Relaxed surfaces of Y3RuTe2 (C2/m)

Miller indices refer to the conventional cell with roughly a = 7.3 Å, b = 12.7 Å, c = 7.4 Å, beta = 109.2°. A slab's termination, or an adsorbate's site, needn't be the most stable one. Unless it was free, the lattice is the bulk crystal's, which may come from another functional.

A (10-1) slab with N added as an adsorbate (1 N, 6 Ru, 12 Te and 18 Y atoms), relaxed in RPBE with the first 22 atoms held:
37
Lattice="8.7851 0 0 0 12.8075 0 0 0 21.9109" pbc="T T F"
Te 6.612 6.404 6.277
Te 2.225 2.048 6.457
Te 2.389 6.404 6.517
Te 2.225 10.759 6.457
Ru 6.686 2.145 6.599
Ru 6.686 10.663 6.599
Y 8.518 0 6.723
Y 4.756 3.863 6.71
Y 4.756 8.945 6.71
Y 4.864 0 6.755
Y 0.041 4.244 7.082
Y 0.041 8.563 7.082
Y 6.747 2.303 9.407
Y 6.747 10.505 9.407
Te 0 0 9.705
Te 4.393 0 9.705
Ru 0 4.344 9.705
Te 4.393 4.349 9.705
Y 1.902 6.404 9.698
Y 6.884 6.404 9.713
Ru 0 8.463 9.705
Te 4.393 8.458 9.705
Y 2.02 10.46 9.954
Y 2.042 2.298 10.236
Y 8.758 8.605 12.333
N 2.083 1.325 12.438
Y 8.414 4.336 12.355
Y 3.79 12.689 12.643
Y 4.435 4.234 12.698
Y 3.987 8.833 12.7
Y 0.361 12.792 12.701
Ru 2.048 3.29 12.836
Ru 2.069 10.551 12.842
Te 6.477 10.706 12.93
Te 6.378 6.608 13.047
Te 6.483 1.967 13.061
Te 2.068 6.172 13.166

A (10-1) slab with N added as an adsorbate (1 N, 6 Ru, 12 Te and 18 Y atoms), relaxed in RPBE with the first 22 atoms held:
37
Lattice="8.7851 0 0 0 12.8075 0 0 0 21.9109" pbc="T T F"
Te 6.612 6.404 6.277
Te 2.225 2.048 6.457
Te 2.389 6.404 6.517
Te 2.225 10.759 6.457
Ru 6.686 2.145 6.599
Ru 6.686 10.663 6.599
Y 8.518 0 6.723
Y 4.756 3.863 6.71
Y 4.756 8.945 6.71
Y 4.864 0 6.755
Y 0.041 4.244 7.082
Y 0.041 8.563 7.082
Y 6.747 2.303 9.407
Y 6.747 10.505 9.407
Te 0 0 9.705
Te 4.393 0 9.705
Ru 0 4.344 9.705
Te 4.393 4.349 9.705
Y 1.902 6.404 9.698
Y 6.884 6.404 9.713
Ru 0 8.463 9.705
Te 4.393 8.458 9.705
Y 2.024 2.354 9.813
Y 2.024 10.454 9.813
Y 0.024 4.231 12.434
Y 0.024 8.577 12.434
Ru 2.036 2.031 12.564
Ru 2.036 10.776 12.564
Y 4.216 0 12.736
Y 3.809 3.791 12.713
Y 3.809 9.016 12.713
Y 0.02 0 12.796
Te 6.49 6.404 12.829
Te 6.486 2.17 13.121
Te 6.486 10.638 13.121
Te 2.181 6.404 13.179
N 2.129 0 13.262

A (10-1) slab (6 Ru, 12 Te and 18 Y atoms), relaxed in RPBE with the first 22 atoms held:
36
Lattice="8.7851 0 0 0 12.8075 0 0 0 21.9109" pbc="T T F"
Te 6.612 6.404 6.277
Te 2.225 2.048 6.457
Te 2.389 6.404 6.517
Te 2.225 10.759 6.457
Ru 6.686 2.145 6.599
Ru 6.686 10.663 6.599
Y 8.518 0 6.723
Y 4.756 3.863 6.71
Y 4.756 8.945 6.71
Y 4.864 0 6.755
Y 0.041 4.244 7.082
Y 0.041 8.563 7.082
Y 6.747 2.303 9.407
Y 6.747 10.505 9.407
Te 0 0 9.705
Te 4.393 0 9.705
Ru 0 4.344 9.705
Te 4.393 4.349 9.705
Y 1.902 6.404 9.698
Y 6.884 6.404 9.713
Ru 0 8.463 9.705
Te 4.393 8.458 9.705
Y 2.046 2.302 10.003
Y 2.045 10.505 10.002
Y 8.74 4.24 12.333
Y 8.742 8.571 12.332
Y 0.275 0.001 12.689
Y 3.916 0.003 12.656
Y 4.032 3.869 12.702
Y 4.029 8.942 12.702
Ru 2.098 2.151 12.812
Ru 2.1 10.658 12.814
Te 6.398 6.406 12.895
Te 6.557 10.764 12.949
Te 6.559 2.045 12.952
Te 2.167 6.404 13.123

A (131) slab with N added as an adsorbate (1 N, 6 Ru, 12 Te and 18 Y atoms), relaxed in RPBE with the first 22 atoms held:
37
Lattice="9.7699 0 0 4.1845 11.5349 0 0 0 21.927" pbc="T T F"
Te 8.904 6.727 6.225
Te 6.826 0.971 6.462
Te 4.876 4.674 6.497
Te 12.806 8.66 6.501
Ru 6.987 10.509 6.606
Ru 10.671 2.791 6.653
Y 11.596 5.12 6.723
Y 9.507 9.811 6.682
Y 4.386 11.511 6.742
Y 3.494 1.663 6.819
Y 7.897 3.827 7.134
Y 5.963 7.713 7.072
Y 7.038 10.278 9.432
Y 10.518 2.973 9.505
Te 10.12 9.643 9.611
Te 0 0 9.714
Ru 7.838 4.012 9.741
Te 2.092 5.767 9.714
Y 8.755 6.702 9.671
Ru 6.117 7.523 9.686
Te 3.835 1.892 9.816
Y 5.2 4.833 9.756
Y 3.476 8.537 9.907
Y 6.92 1.274 10.216
Y 6.09 7.694 12.296
N 7.327 0.364 12.411
Y 8.165 4.16 12.37
Y 10.601 9.875 12.593
Y 2.456 6.323 12.705
Y 13.645 11.503 12.701
Y 3.878 1.87 12.759
Ru 6.465 2.132 12.823
Ru 3.365 8.648 12.806
Te 9.203 6.993 13.007
Te 7.227 10.515 13.016
Te 10.798 2.879 13.138
Te 5.189 4.665 13.243

A (131) slab with N added as an adsorbate (1 N, 6 Ru, 12 Te and 18 Y atoms), relaxed in RPBE with the first 22 atoms held:
37
Lattice="9.7699 0 0 4.1845 11.5349 0 0 0 21.927" pbc="T T F"
Te 8.904 6.727 6.225
Te 6.826 0.971 6.462
Te 4.876 4.674 6.497
Te 12.806 8.66 6.501
Ru 6.987 10.509 6.606
Ru 10.671 2.791 6.653
Y 11.596 5.12 6.723
Y 9.507 9.811 6.682
Y 4.386 11.511 6.742
Y 3.494 1.663 6.819
Y 7.897 3.827 7.134
Y 5.963 7.713 7.072
Y 7.038 10.278 9.432
Y 10.518 2.973 9.505
Te 10.12 9.643 9.611
Te 0 0 9.714
Ru 7.838 4.012 9.741
Te 2.092 5.767 9.714
Y 8.755 6.702 9.671
Ru 6.117 7.523 9.686
Te 3.835 1.892 9.816
Y 5.2 4.833 9.756
Y 6.893 1.295 9.81
Y 3.457 8.522 9.809
Y 5.962 7.738 12.389
Y 7.923 3.731 12.459
Ru 7.061 0.948 12.551
Ru 3.257 8.858 12.577
Y 2.434 6.464 12.719
Y 10.222 9.743 12.683
Y 0.046 0.058 12.789
Y 4.658 1.764 12.756
Te 1.132 2.979 12.904
Te 9.072 6.8 12.928
Te 7.21 10.597 13.137
Te 5.05 4.833 13.235
N 12.09 10.665 13.264

A (131) slab (6 Ru, 12 Te and 18 Y atoms), relaxed in RPBE with the first 22 atoms held:
36
Lattice="9.7699 0 0 4.1845 11.5349 0 0 0 21.927" pbc="T T F"
Te 8.904 6.727 6.225
Te 6.826 0.971 6.462
Te 4.876 4.674 6.497
Te 12.806 8.66 6.501
Ru 6.987 10.509 6.606
Ru 10.671 2.791 6.653
Y 11.596 5.12 6.723
Y 9.507 9.811 6.682
Y 4.386 11.511 6.742
Y 3.494 1.663 6.819
Y 7.897 3.827 7.134
Y 5.963 7.713 7.072
Y 7.038 10.278 9.432
Y 10.518 2.973 9.505
Te 10.12 9.643 9.611
Te 0 0 9.714
Ru 7.838 4.012 9.741
Te 2.092 5.767 9.714
Y 8.755 6.702 9.671
Ru 6.117 7.523 9.686
Te 3.835 1.892 9.816
Y 5.2 4.833 9.756
Y 3.433 8.562 9.922
Y 6.912 1.259 9.997
Y 6.045 7.72 12.293
Y 7.99 3.833 12.354
Y 10.462 9.883 12.612
Y 9.573 0.012 12.687
Y 2.347 6.408 12.705
Ru 6.963 1.03 12.817
Y 4.448 1.727 12.75
Ru 3.272 8.745 12.785
Te 1.136 2.877 12.933
Te 9.072 6.868 12.928
Te 7.116 10.569 12.974
Te 5.047 4.814 13.195
